Relaxed point defects in IrSc4BiSb4I30 (P1)

Each is one defect in a periodic cell, named by the atoms that it adds and removes. Nearby atoms may have rearranged, and its site needn't be the most stable one. Unless it was free, the lattice is the bulk crystal's, which may come from another functional.

Mg in place of one Sc atom (Bi2I60Ir2MgSb8Sc7, charge -1), relaxed in r2SCAN+rVV10:
80
Lattice="8.4761 -2.6048 -9.6426 -2.1187 10.324 -9.5452 6.3553 15.5259 9.7422" pbc="T T T"
I 6.066 10.915 -15.276
I 6.45 7.12 -13.537
Sb 6.272 4.114 -13.425
I 8.54 14.023 -13.245
I 8.421 10.106 -11.709
I 4.187 10.32 -11.599
Sc 8.48 7.194 -11.492
I 4.17 4.196 -11.378
I 8.487 4.345 -11.268
I 10.595 17.255 -11.18
I 2.09 13.214 -9.785
I 8.186 0.406 -9.63
Sc 2.105 10.305 -9.585
Sb 6.357 10.328 -9.516
I 6.542 13.325 -9.482
I 10.308 13.332 -9.525
I 6.505 7.296 -9.39
I 2.163 7.433 -9.393
I 6.315 3.174 -7.848
Ir 6.323 0.484 -7.678
I 8.437 16.107 -7.744
I 4.141 16.443 -7.677
Bi -0.029 13.421 -7.59
Ir 8.439 13.418 -7.57
I 0.086 10.349 -7.506
I 4.121 10.41 -7.495
I 8.494 10.731 -7.413
I 0.021 6.487 -5.922
I 4.399 6.574 -5.924
I 8.431 6.694 -5.864
I 6.502 19.472 -5.857
I 4.426 0.55 -5.77
I 10.572 19.609 -5.782
Sb 4.228 3.564 -5.728
I 6.545 13.452 -5.663
I 10.313 13.513 -5.636
Sc 2.134 16.536 -5.641
Sb 6.401 16.543 -5.575
I 2.101 13.648 -5.389
I 6.339 9.598 -4.014
I 2.045 9.749 -3.914
I 10.701 9.713 -3.895
I 8.447 22.542 -3.914
Sc 6.377 6.71 -3.815
Sb 10.619 6.718 -3.779
I 2.002 3.667 -3.657
Mg 8.494 19.643 -3.734
I 6.394 3.838 -3.596
I 12.773 16.618 -3.599
I 4.105 16.596 -3.548
I 8.499 16.743 -3.512
I 2.255 -0.102 -2.112
I 12.653 12.721 -2.069
I 4.367 12.821 -2.024
Sb 4.248 9.818 -1.867
I 8.414 12.904 -1.95
I 4.334 6.804 -1.777
Sc 12.753 9.824 -1.83
Sb 6.414 22.657 -1.808
I 8.385 6.805 -1.739
I 6.437 19.725 -1.664
I 6.321 15.811 -0.154
Sc 6.362 12.924 0.084
Sb 10.596 12.922 0.124
I 10.732 9.893 0.235
I 2.055 9.955 0.195
I 10.779 15.924 0.152
I 6.384 10.039 0.251
I 4.154 22.858 0.297
I 2.207 6.157 1.834
I 4.337 19.079 1.923
I 8.407 19.029 1.961
I 4.327 12.953 2.135
Bi 4.207 16.032 2.058
I 8.362 13.009 2.155
I 12.717 13.327 2.242
I 4.246 9.105 3.731
Sc 6.342 19.167 4.015
I 6.347 16.263 4.248
I 6.278 12.342 5.729

Mg in place of one Sc atom (Bi2I60Ir2MgSb8Sc7, charge +1), relaxed in r2SCAN+rVV10:
80
Lattice="8.4761 -2.6048 -9.6426 -2.1187 10.324 -9.5452 6.3553 15.5259 9.7422" pbc="T T T"
I 6.057 10.92 -15.254
I 6.436 7.108 -13.513
Sb 6.291 4.112 -13.428
I 8.597 14.028 -13.227
I 8.411 10.109 -11.694
I 4.189 10.328 -11.58
Sc 8.478 7.191 -11.481
I 4.156 4.164 -11.393
I 8.484 4.336 -11.263
I 10.624 17.248 -11.167
I 2.063 13.208 -9.784
I 8.16 0.379 -9.602
Sc 2.104 10.312 -9.56
Sb 6.351 10.312 -9.52
I 6.505 13.325 -9.464
I 10.278 13.305 -9.518
I 6.504 7.292 -9.376
I 2.155 7.431 -9.414
I 6.318 3.153 -7.849
I 8.441 16.117 -7.763
I 4.171 16.469 -7.695
Ir 6.297 0.472 -7.645
Bi -0.039 13.41 -7.572
Ir 8.414 13.444 -7.56
I 0.084 10.349 -7.484
I 4.115 10.378 -7.476
I 8.473 10.763 -7.376
I 10.602 23.648 -7.246
I 4.4 6.558 -5.95
I 0.025 6.484 -5.906
I 8.457 6.694 -5.854
I 6.487 19.484 -5.884
I 10.586 19.631 -5.791
I 4.415 0.576 -5.74
Sb 4.222 3.588 -5.745
I 6.535 13.546 -5.67
Sc 2.108 16.543 -5.674
I 10.294 13.537 -5.623
Sb 6.398 16.6 -5.622
I 2.12 13.664 -5.405
I 6.319 9.62 -4.035
I 10.714 9.718 -3.872
I 2.032 9.751 -3.914
I 8.427 22.594 -3.932
Sc 6.393 6.729 -3.825
Sb 10.638 6.728 -3.769
I 2.036 3.641 -3.688
Mg 8.527 19.69 -3.75
I 6.376 3.846 -3.635
I 4.19 16.599 -3.619
I 12.78 16.612 -3.6
I 8.472 16.761 -3.577
I 2.233 -0.122 -2.096
I 12.656 12.718 -2.006
I 4.362 12.815 -2.02
Sb 4.227 9.815 -1.877
I 8.444 12.904 -1.919
I 4.32 6.802 -1.806
Sc 12.753 9.82 -1.809
Sb 6.404 22.677 -1.808
I 8.383 6.794 -1.748
I 6.433 19.739 -1.731
I 6.311 15.8 -0.149
Sc 6.351 12.911 0.091
I 2.061 9.958 0.195
I 6.376 10.028 0.229
Sb 10.591 12.886 0.166
I 10.744 15.885 0.196
I 10.753 9.854 0.264
I 4.197 22.864 0.297
I 2.22 6.156 1.814
I 8.41 19.042 1.949
I 4.347 19.075 1.897
I 4.319 12.95 2.147
Bi 4.202 16.022 2.065
I 8.339 12.967 2.188
I 4.255 9.112 3.741
Sc 6.327 19.155 3.993
I 6.337 16.257 4.245
I 6.285 12.354 5.743

Mg in place of one Sc atom (Bi2I60Ir2MgSb8Sc7, atomic moments summing to 0.8 μB), relaxed in r2SCAN+rVV10:
80
Lattice="8.4761 -2.6048 -9.6426 -2.1187 10.324 -9.5452 6.3553 15.5259 9.7422" pbc="T T T"
I 6.08 10.928 -15.277
I 6.469 7.118 -13.548
Sb 6.389 4.125 -13.424
I 8.568 14.031 -13.21
I 8.418 10.118 -11.714
I 4.191 10.306 -11.587
Sc 8.502 7.228 -11.489
I 4.159 4.198 -11.38
I 8.488 4.337 -11.28
I 10.623 17.255 -11.166
I 2.103 13.205 -9.797
I 8.184 0.406 -9.619
Sc 2.116 10.325 -9.537
Sb 6.355 10.32 -9.522
I 6.526 13.321 -9.475
I 10.294 13.307 -9.518
I 6.513 7.287 -9.401
I 2.156 7.435 -9.392
I 6.321 3.179 -7.841
I 8.438 16.1 -7.763
Ir 6.325 0.494 -7.667
I 4.207 16.457 -7.705
Ir 8.429 13.432 -7.564
Bi 0.015 13.49 -7.561
I 0.098 10.354 -7.512
I 4.14 10.388 -7.473
I 8.488 10.745 -7.382
I 0.022 6.5 -5.914
I 4.413 6.561 -5.931
I 8.453 6.672 -5.864
I 4.429 0.554 -5.759
I 6.503 19.471 -5.826
I 10.558 19.616 -5.765
Sb 4.243 3.577 -5.72
I 6.536 13.504 -5.679
Mg 2.089 16.539 -5.663
Sb 6.269 16.513 -5.658
I 10.299 13.535 -5.621
I 2.114 13.645 -5.408
I 6.346 9.608 -4.023
I 2.052 9.741 -3.911
I 10.707 9.716 -3.883
I 8.444 22.515 -3.939
Sb 10.675 6.648 -3.816
Sc 6.419 6.712 -3.807
I 2.011 3.663 -3.661
Sc 8.512 19.626 -3.708
I 6.388 3.826 -3.616
I 4.202 16.582 -3.605
I 12.784 16.627 -3.596
I 8.5 16.763 -3.538
I 2.262 -0.114 -2.122
I 12.676 12.724 -2.044
I 4.37 12.816 -2.009
Sb 4.255 9.807 -1.872
Sc 12.718 9.817 -1.855
I 8.428 12.918 -1.941
I 4.339 6.797 -1.789
Sb 6.37 22.738 -1.767
I 8.389 6.779 -1.748
I 6.455 19.718 -1.684
I 6.329 15.809 -0.131
Sc 6.365 12.917 0.092
Sb 10.612 12.924 0.135
I 2.059 9.955 0.191
I 6.392 10.038 0.245
I 10.764 15.925 0.176
I 10.751 9.89 0.258
I 4.178 22.88 0.289
I 2.211 6.164 1.786
I 4.341 19.081 1.923
I 8.399 19.054 1.962
I 4.328 12.953 2.147
Bi 4.206 16.014 2.064
I 8.37 12.991 2.172
I 12.736 13.339 2.253
I 4.267 9.12 3.744
Sc 6.346 19.141 4.009
I 6.344 16.256 4.251
I 6.289 12.352 5.737
